Relaxed structures: Fm-3m Au(111) on Pm-3m BaNbO3(111)

4 cells of Au(111) on 1 of BaNbO3(111), with [01-1] along [10-1]; the film is strained by −0.6% and −0.6% in the plane and +0.9% along its normal. The learned potential PET-MAD placed the film on the substrate, for up to three pairs of terminations. DFT then relaxed up to 6 Å on each side of the interface, with the rest of the substrate held and the rest of the film rigid, and the same atoms of each slab alone.

The interface (Au20Ba5Nb5O15), relaxed in r2SCAN+rVV10:
45
Lattice="5.78 0 0 -2.89 5.0056 0 0 0 35.84" pbc="T T F"
Ba 2.885 1.675 6.652
O 0.019 1.636 6.966
O -1.488 4.166 6.973
O 1.462 4.206 6.968
Nb 5.776 0.002 7.793
Ba -0.002 3.338 9.006
O 1.474 0.848 9.292
O 4.311 0.853 9.292
O 2.885 3.307 9.293
Nb 2.89 1.67 10.318
Ba 0 0 11.577
O 2.89 0 11.577
O -1.445 2.503 11.577
O 1.445 2.503 11.577
Nb -0.007 3.342 12.76
Ba 2.883 1.673 13.846
O -0.004 1.681 13.926
O -1.445 4.172 13.919
O 1.433 4.169 13.925
Nb 5.772 0.005 15.115
O 1.462 0.849 16.247
O 4.295 0.858 16.238
O 2.887 3.317 16.247
Ba -0.009 3.343 16.366
Nb 2.88 1.675 17.284
Au -1.431 2.53 19.447
Au 1.412 2.531 19.446
Au -0.008 4.993 19.45
Au -0.005 0.013 19.456
Au 1.474 0.831 21.923
Au 4.366 0.83 21.927
Au 0.028 3.334 21.925
Au 2.919 3.333 21.922
Au 0.06 1.649 24.298
Au 2.95 1.649 24.298
Au -1.385 4.152 24.298
Au 1.505 4.152 24.298
Au -1.381 2.481 26.692
Au 1.509 2.481 26.692
Au -2.826 4.984 26.692
Au 0.064 4.984 26.692
Au 1.509 0.815 29.146
Au 4.399 0.815 29.146
Au 0.064 3.317 29.146
Au 2.954 3.317 29.146

The strained slab of Fm-3m Au(111) alone (Au20), relaxed in r2SCAN+rVV10:
20
Lattice="5.78 0 0 -2.89 5.0056 0 0 0 23.04" pbc="T T F"
Au -1.375 2.484 6.755
Au 1.515 2.484 6.755
Au -2.82 4.987 6.755
Au 0.07 4.987 6.755
Au 1.486 0.833 9.158
Au 4.377 0.833 9.158
Au 0.041 3.336 9.158
Au 2.931 3.336 9.158
Au 0.022 1.68 11.524
Au 2.912 1.68 11.524
Au -1.423 4.183 11.524
Au 1.467 4.183 11.524
Au 0.026 0.009 13.918
Au 2.916 0.009 13.918
Au -1.419 2.512 13.918
Au 1.471 2.512 13.918
Au 1.47 0.846 16.371
Au 4.36 0.846 16.371
Au 0.025 3.349 16.371
Au 2.915 3.349 16.371
